Relaxed structures: Fm-3m Xe(110) on Ia-3 Lu2O3(110)

6 cells of Xe(110) on 2 of Lu2O3(110), with [1-1-1] along [001]; the film is strained by −3.4% and −3.4% in the plane and +4.0% along its normal. The learned potential PET-MAD placed the film on the substrate, for up to three pairs of terminations. DFT then relaxed up to 6 Å on each side of the interface, with the rest of the substrate held and the rest of the film rigid, and the same atoms of each slab alone.

The interface (Lu80O120Xe54), relaxed in r2SCAN+rVV10:
254
Lattice="5.9118 8.3605 0 -11.8235 8.3605 0 0 0 51.2" pbc="T T F"
O 0.826 4.126 6.597
O -2.13 12.486 6.597
O -8.106 10.649 6.681
O 0.762 10.649 6.681
O -2.43 5.718 6.819
O -6.493 6.754 6.838
O 2.374 6.754 6.838
Lu -7.642 8.573 6.827
Lu 1.225 8.573 6.827
O -5.386 14.079 6.819
Lu 1.488 2.146 7.001
Lu -4.407 6.322 7.038
Lu 4.46 6.322 7.038
Lu -1.467 10.507 7.001
O -0.664 1.874 7.188
Lu -1.201 4.028 7.179
O -9.637 8.367 7.221
O -0.769 8.367 7.221
O -3.62 10.235 7.188
Lu -4.157 12.388 7.179
Lu -7.2 5.172 8.269
Lu 1.668 5.172 8.269
O -4.957 5.049 8.58
Lu -1.661 7.018 8.598
O -3.788 7.588 8.55
O 5.08 7.588 8.55
O -6.746 9.131 8.608
O 2.121 9.131 8.608
O -7.913 13.41 8.58
Lu -4.617 15.379 8.598
Lu -7.57 11.251 8.684
Lu 1.298 11.251 8.684
O -2.498 3.281 8.847
O -0.438 5.22 8.835
O -5.454 11.641 8.847
O -3.393 13.58 8.835
Lu -1.642 1.225 8.943
O 1.997 2.998 8.879
Lu -4.598 9.585 8.943
O -0.959 11.359 8.879
O -9.585 8.261 10.199
O -0.718 8.261 10.199
O -6.9 6.208 10.277
O 1.968 6.208 10.277
Lu -4.64 6.411 10.326
Lu 4.228 6.411 10.326
O -0.435 2.232 10.471
Lu -1.466 4.191 10.543
O -3.391 10.593 10.471
Lu -4.421 12.552 10.543
O -2.509 6.129 10.618
Lu -7.395 8.357 10.558
Lu 1.472 8.357 10.558
O -5.465 14.489 10.618
Lu -10.138 10.319 10.771
Lu -1.271 10.319 10.771
O -7.888 10.516 10.777
O 0.979 10.516 10.777
O -5.194 8.432 10.883
O 3.674 8.432 10.883
Lu -10.15 7.177 12.129
Lu -1.282 7.177 12.129
O -2.507 3.132 12.205
O -4.941 5.407 12.213
O -5.463 11.492 12.205
O -7.896 13.767 12.213
O -0.449 5.082 12.29
O -3.405 13.442 12.29
Lu -1.282 1.322 12.369
O 1.985 3.361 12.448
Lu -7.194 5.503 12.369
Lu 1.674 5.503 12.369
Lu -4.238 9.683 12.369
O -0.971 11.721 12.448
O -8.035 7.595 12.525
O 0.832 7.595 12.525
O -10.991 9.131 12.533
O -2.123 9.131 12.533
Lu -4.63 3.274 12.609
Lu -7.586 11.634 12.609
Lu -1.674 4.319 13.939
O -2.252 6.504 13.944
O -5.079 8.356 13.859
O 3.788 8.356 13.859
Lu -4.63 12.679 13.939
O -5.208 14.865 13.944
O -8.164 10.13 14.094
O 0.703 10.13 14.094
Lu 1.478 2.09 14.179
Lu -4.434 6.27 14.179
Lu 4.434 6.27 14.179
Lu -1.478 10.451 14.179
O -0.704 2.41 14.264
O -3.659 10.771 14.264
O -6.615 6.037 14.414
O 2.252 6.037 14.414
Lu -7.194 8.222 14.419
Lu 1.674 8.222 14.419
O -3.788 4.185 14.499
O -6.744 12.545 14.499
Lu -1.282 0.906 15.749
Lu -4.238 9.267 15.749
O 2.123 3.41 15.825
O -0.832 4.946 15.833
O -0.832 11.77 15.825
O -3.788 13.306 15.833
O -10.852 9.18 15.91
O -1.985 9.18 15.91
Lu -1.674 7.038 15.989
Lu -7.586 11.219 15.989
Lu 1.282 11.219 15.989
Lu -4.63 15.399 15.989
O -3.927 7.134 16.145
O 4.941 7.134 16.145
O -8.419 7.459 16.068
O 0.449 7.459 16.068
Lu -7.586 5.364 16.229
Lu 1.282 5.364 16.229
O -6.361 9.409 16.153
O 2.507 9.409 16.153
O -3.659 4.094 17.479
O -6.615 12.454 17.479
O -0.971 2.046 17.564
Lu 1.282 2.229 17.559
O -3.927 10.406 17.564
Lu -1.674 10.589 17.559
O -6.361 6.411 17.714
O 2.507 6.411 17.714
Lu -1.478 4.18 17.799
Lu -7.39 8.361 17.799
Lu 1.478 8.361 17.799
Lu -4.434 12.541 17.799
O -8.419 10.31 17.884
O 0.449 10.31 17.884
Lu -4.238 6.132 18.039
O -1.985 6.315 18.034
Lu -7.194 14.492 18.039
O -4.941 14.675 18.034
O 0.704 4.267 18.119
O -2.252 12.627 18.119
Lu -4.225 3.007 19.362
O -8.433 7.303 19.43
O 0.434 7.304 19.429
O -10.85 9.568 19.447
O -1.986 9.568 19.448
Lu -7.179 11.372 19.361
O -6.354 9.258 19.518
O 2.514 9.257 19.521
Lu -1.283 1.326 19.59
Lu -7.179 5.493 19.598
Lu 1.691 5.496 19.596
Lu -4.242 9.687 19.591
O -3.923 7.544 19.68
O 4.946 7.547 19.678
O -2.103 3.435 19.785
O -5.071 4.958 19.761
Lu -1.698 7.453 19.814
O -5.06 11.798 19.791
O -8.024 13.325 19.763
Lu -4.652 15.812 19.816
O 0.863 4.132 21.109
O -8.188 10.64 21.115
O 0.67 10.637 21.115
O -2.095 12.486 21.106
Lu -7.585 8.462 21.161
Lu 1.278 8.463 21.163
O -2.263 5.955 21.35
Lu -10.35 10.415 21.448
O -5.229 14.321 21.358
Lu -4.485 6.28 21.504
Lu 4.384 6.299 21.506
O -6.638 6.566 21.477
O 2.226 6.568 21.474
Lu -1.49 10.413 21.451
O -0.718 1.837 21.636
O -3.685 10.198 21.639
Lu -1.291 4.038 21.749
O -9.702 8.335 21.771
O -0.84 8.329 21.776
Lu -4.247 12.403 21.769
O -5.016 4.878 22.95
Lu 1.692 4.955 22.887
O -7.964 13.242 22.93
Lu -1.267 13.308 22.893
O -6.726 9.135 22.992
O 2.137 9.119 22.998
Lu -1.7 6.982 23.06
O -3.718 7.639 23.09
O 5.159 7.657 23.119
Lu -7.61 11.203 23.073
Lu 1.248 11.197 23.076
Lu -4.65 15.355 23.066
O -2.518 3.167 23.218
O -0.343 5.419 23.34
Lu -4.751 9.505 23.282
Lu 4.11 9.515 23.282
O -9.778 11.226 23.346
O -5.445 11.522 23.283
O -3.297 13.785 23.301
O -0.929 11.22 23.354
Xe -6.442 7.001 25.801
Xe -0.385 2.56 25.947
Xe -2.536 9.081 26.033
Xe -4.752 14.414 26.343
Xe 1.388 10.18 26.378
Xe -8.556 12.871 26.411
Xe -3.573 5.299 28.389
Xe 0.284 6.592 28.376
Xe -5.56 10.708 28.443
Xe -1.64 12.273 28.501
Xe -9.445 9.338 28.611
Xe 4.238 7.995 28.706
Xe -0.64 3.158 30.728
Xe -2.597 8.743 30.723
Xe -6.515 7.267 30.794
Xe 1.319 10.123 30.764
Xe -8.55 12.875 30.794
Xe -4.59 14.247 30.806
Xe -3.596 5.221 32.993
Xe 0.345 6.614 32.993
Xe 4.286 8.008 32.993
Xe -9.508 9.401 32.993
Xe -5.567 10.794 32.993
Xe -1.625 12.188 32.993
Xe -0.64 3.131 35.242
Xe -6.552 7.311 35.242
Xe -2.611 8.704 35.242
Xe 1.33 10.098 35.242
Xe -8.523 12.884 35.242
Xe -4.581 14.278 35.242
Xe -3.596 5.221 37.492
Xe 0.345 6.614 37.492
Xe 4.286 8.008 37.492
Xe -9.508 9.401 37.492
Xe -5.567 10.794 37.492
Xe -1.625 12.188 37.492
Xe -0.643 3.123 39.808
Xe -6.555 7.303 39.808
Xe -2.613 8.697 39.808
Xe 1.328 10.09 39.808
Xe -8.525 12.877 39.808
Xe -4.584 14.271 39.808
Xe -3.603 5.205 42.089
Xe 0.338 6.598 42.089
Xe 4.279 7.992 42.089
Xe -9.515 9.385 42.089
Xe -5.574 10.779 42.089
Xe -1.633 12.172 42.089
Xe -0.645 3.12 44.463
Xe -6.556 7.301 44.463
Xe -2.615 8.694 44.463
Xe 1.326 10.088 44.463
Xe -8.527 12.874 44.463
Xe -4.586 14.268 44.463

The strained slab of Fm-3m Xe(110) alone (Xe54), relaxed in r2SCAN+rVV10:
54
Lattice="5.9118 8.3605 0 -11.8235 8.3605 0 0 0 32" pbc="T T F"
Xe -0.665 3.127 6.812
Xe -6.572 7.291 6.811
Xe -2.622 8.685 6.794
Xe 1.305 10.091 6.8
Xe -8.543 12.874 6.809
Xe -4.602 14.266 6.801
Xe -3.608 5.212 9.158
Xe 0.331 6.609 9.159
Xe 4.272 7.994 9.155
Xe -9.522 9.394 9.159
Xe -5.581 10.783 9.163
Xe -1.642 12.173 9.151
Xe -0.657 3.123 11.418
Xe -6.562 7.295 11.423
Xe -2.625 8.698 11.428
Xe 1.315 10.087 11.415
Xe -8.533 12.874 11.434
Xe -4.591 14.276 11.426
Xe -3.598 5.215 13.736
Xe 0.343 6.608 13.736
Xe 4.284 8.002 13.736
Xe -9.51 9.395 13.736
Xe -5.569 10.789 13.736
Xe -1.627 12.182 13.736
Xe -0.642 3.125 15.985
Xe -6.554 7.305 15.985
Xe -2.613 8.698 15.985
Xe 1.328 10.092 15.985
Xe -8.524 12.879 15.985
Xe -4.583 14.272 15.985
Xe -3.598 5.215 18.235
Xe 0.343 6.608 18.235
Xe 4.284 8.002 18.235
Xe -9.51 9.395 18.235
Xe -5.569 10.789 18.235
Xe -1.627 12.182 18.235
Xe -0.645 3.117 20.551
Xe -6.557 7.298 20.551
Xe -2.615 8.691 20.551
Xe 1.326 10.085 20.551
Xe -8.527 12.871 20.551
Xe -4.586 14.265 20.551
Xe -3.605 5.199 22.832
Xe 0.336 6.593 22.832
Xe 4.277 7.986 22.832
Xe -9.517 9.38 22.832
Xe -5.576 10.773 22.832
Xe -1.635 12.166 22.832
Xe -0.647 3.115 25.206
Xe -6.559 7.295 25.206
Xe -2.617 8.688 25.206
Xe 1.324 10.082 25.206
Xe -8.529 12.868 25.206
Xe -4.588 14.262 25.206

The interface (Lu80O120Xe54), relaxed in r2SCAN+rVV10:
254
Lattice="5.9118 8.3605 0 -11.8235 8.3605 0 0 0 51.2" pbc="T T F"
Lu 1.667 4.94 6.739
O -5.064 4.956 6.744
O -3.636 7.742 6.667
O 5.231 7.742 6.667
O -6.857 9.109 6.666
O 2.011 9.109 6.666
O -8.02 13.316 6.744
Lu -1.288 13.3 6.739
O -0.438 5.33 6.834
O -3.394 13.69 6.834
Lu -7.609 11.172 6.931
Lu 1.258 11.172 6.931
O 1.951 2.932 7.008
Lu -1.708 7.018 6.951
O -1.005 11.293 7.008
Lu -4.664 15.379 6.951
O -2.59 3.157 7.058
Lu -4.771 9.493 7.111
Lu 4.097 9.493 7.111
O -5.546 11.518 7.058
Lu -4.627 6.384 8.245
Lu 4.241 6.384 8.245
O -9.61 8.266 8.276
O -0.742 8.266 8.276
O -6.918 6.172 8.406
O 1.949 6.173 8.406
Lu -1.437 4.136 8.496
Lu -4.393 12.496 8.496
O -0.464 2.188 8.561
Lu -7.423 8.334 8.579
Lu 1.444 8.334 8.579
O -3.42 10.548 8.561
O -2.495 6.112 8.674
O -5.451 14.472 8.674
O -5.255 8.445 8.936
O 3.612 8.445 8.936
Lu -10.188 10.306 8.877
Lu -1.321 10.306 8.877
O -7.92 10.463 8.921
O 0.948 10.463 8.921
Lu -1.287 7.152 10.238
Lu -4.243 15.513 10.238
O -2.499 3.146 10.286
O -4.913 5.439 10.259
O -5.455 11.506 10.286
O -7.869 13.799 10.259
Lu -1.303 1.327 10.449
O -0.446 5.077 10.38
Lu -4.259 9.687 10.449
O -3.402 13.438 10.38
O 1.973 3.367 10.539
Lu -7.19 5.506 10.471
Lu 1.678 5.506 10.471
O -0.983 11.727 10.539
O -8.06 7.6 10.622
O 0.807 7.6 10.622
O -11.003 9.106 10.636
O -2.136 9.106 10.636
Lu -4.619 3.291 10.687
Lu -7.575 11.652 10.687
Lu -1.674 4.319 12.04
O -2.252 6.504 12.045
O -5.079 8.356 11.96
O 3.788 8.356 11.96
Lu -4.63 12.679 12.04
O -5.208 14.865 12.045
O -8.164 10.13 12.195
O 0.703 10.13 12.195
Lu 1.478 2.09 12.28
Lu -4.434 6.27 12.28
Lu 4.434 6.27 12.28
Lu -1.478 10.451 12.28
O -0.704 2.41 12.365
O -3.659 10.771 12.365
O -6.615 6.037 12.515
O 2.252 6.037 12.515
Lu -7.194 8.222 12.52
Lu 1.674 8.222 12.52
O -3.788 4.185 12.6
O -6.744 12.545 12.6
Lu -1.282 0.906 13.85
O 2.123 3.41 13.926
O -0.832 4.946 13.934
Lu -4.238 9.267 13.85
O -0.832 11.77 13.926
O -3.788 13.306 13.934
O -10.852 9.18 14.011
O -1.985 9.18 14.011
Lu -1.674 7.038 14.09
Lu -7.586 11.219 14.09
Lu 1.282 11.219 14.09
Lu -4.63 15.399 14.09
O -3.927 7.134 14.246
O 4.941 7.134 14.246
O -8.419 7.459 14.169
O 0.449 7.459 14.169
Lu -7.586 5.364 14.33
Lu 1.282 5.364 14.33
O -6.361 9.409 14.254
O 2.507 9.409 14.254
O -3.659 4.094 15.581
O -6.615 12.454 15.581
O -0.971 2.046 15.666
Lu 1.282 2.229 15.66
O -3.927 10.406 15.666
Lu -1.674 10.589 15.66
O -6.361 6.411 15.816
O 2.507 6.411 15.816
Lu -1.478 4.18 15.9
Lu -7.39 8.361 15.9
Lu 1.478 8.361 15.9
Lu -4.434 12.541 15.9
O -8.419 10.31 15.985
O 0.449 10.31 15.985
Lu -4.238 6.132 16.14
O -1.985 6.315 16.135
Lu -7.194 14.492 16.14
O -4.941 14.675 16.135
O 0.704 4.267 16.22
O -2.252 12.627 16.22
Lu -4.238 2.997 17.471
O -8.419 7.312 17.547
O 0.449 7.312 17.547
Lu -7.194 11.357 17.471
O -6.361 9.262 17.631
O 2.507 9.262 17.631
O -10.852 9.587 17.555
O -1.985 9.587 17.555
Lu -1.282 1.322 17.71
Lu -7.194 5.503 17.71
Lu 1.674 5.503 17.71
Lu -4.238 9.683 17.71
O -3.927 7.541 17.79
O 4.941 7.541 17.79
O -2.123 3.414 17.866
O -5.079 4.951 17.875
O -5.079 11.775 17.866
O -8.035 13.311 17.875
Lu -10.542 7.454 17.951
Lu -1.674 7.454 17.951
O 0.827 4.18 19.195
O -2.132 12.542 19.194
Lu -7.59 8.509 19.28
Lu 1.274 8.505 19.276
O -8.159 10.684 19.282
O 0.702 10.68 19.274
O -2.252 5.95 19.45
Lu -4.427 6.28 19.506
Lu 4.438 6.277 19.504
Lu -10.344 10.441 19.501
Lu -1.479 10.441 19.501
O -5.209 14.31 19.451
O -6.612 6.605 19.586
O 2.253 6.601 19.587
Lu -1.265 4.034 19.727
Lu -4.222 12.394 19.732
O -0.699 1.857 19.768
O -9.713 8.354 19.842
O -0.848 8.351 19.845
O -3.657 10.219 19.774
Lu -7.165 5.124 21.093
Lu 1.703 5.117 21.095
O 2.151 9.163 21.15
O -4.953 5.009 21.196
O -3.794 7.597 21.192
O 5.061 7.598 21.185
O -6.712 9.172 21.161
O -7.909 13.367 21.198
Lu 1.3 11.244 21.334
O 2.013 2.946 21.443
O -2.467 3.279 21.431
Lu -1.693 7.036 21.417
Lu -7.57 11.242 21.35
O -0.949 11.315 21.44
Lu -4.653 15.395 21.411
O -0.453 5.221 21.498
O -5.418 11.642 21.454
O -3.407 13.584 21.497
Lu -1.613 1.208 21.709
Lu -4.555 9.574 21.728
O -6.866 6.299 22.821
O 1.995 6.294 22.824
Lu -4.664 6.493 22.814
Lu 4.194 6.498 22.81
O -9.568 8.338 22.759
O -0.719 8.353 22.761
Lu -1.451 4.203 22.972
Lu -7.332 8.393 23.017
Lu 1.528 8.396 23.008
Lu -4.41 12.58 22.984
O -0.337 2.366 23.07
O -3.285 10.756 23.121
O -5.625 14.266 23.147
O -2.671 5.874 23.178
Lu -10.063 10.261 23.202
Lu -1.184 10.285 23.204
O 0.926 10.513 23.318
O -5.247 8.437 23.392
O 3.604 8.438 23.405
O -7.96 10.513 23.351
Xe -0.532 12.58 25.826
Xe 0.291 4.431 25.937
Xe -11.464 8.468 25.909
Xe -5.992 12.342 26.062
Xe -0.115 8.432 26.279
Xe -6.49 8.308 26.495
Xe -2.857 2.164 28.06
Xe -3.145 6.258 28.106
Xe 3.09 6.399 28.291
Xe -3.184 10.4 28.458
Xe -9.065 10.588 28.622
Xe -3.273 14.575 28.641
Xe -0.091 12.543 30.546
Xe -0.193 4.295 30.639
Xe -0.073 8.411 30.609
Xe -6.046 8.337 30.738
Xe 5.742 8.448 30.768
Xe -6.086 12.537 30.804
Xe -3.099 6.312 32.918
Xe 2.812 6.312 32.918
Xe -9.011 10.493 32.918
Xe -3.099 10.493 32.918
Xe 2.812 10.493 32.918
Xe -3.099 14.673 32.918
Xe -0.143 4.222 35.168
Xe -6.055 8.402 35.168
Xe -0.143 8.402 35.168
Xe 5.768 8.402 35.168
Xe -6.055 12.583 35.168
Xe -0.143 12.583 35.168
Xe -3.099 6.312 37.417
Xe 2.812 6.312 37.417
Xe -9.011 10.493 37.417
Xe -3.099 10.493 37.417
Xe 2.812 10.493 37.417
Xe -3.099 14.673 37.417
Xe -0.149 4.217 39.733
Xe -6.061 8.398 39.733
Xe -0.149 8.398 39.733
Xe 5.762 8.398 39.733
Xe -6.061 12.578 39.733
Xe -0.149 12.578 39.733
Xe -3.111 6.3 42.015
Xe 2.8 6.3 42.015
Xe -9.023 10.481 42.015
Xe -3.112 10.481 42.015
Xe 2.8 10.481 42.015
Xe -3.111 14.661 42.015
Xe -0.151 4.215 44.388
Xe -6.063 8.395 44.388
Xe -0.151 8.395 44.388
Xe 5.76 8.395 44.388
Xe -6.063 12.575 44.388
Xe -0.151 12.575 44.388
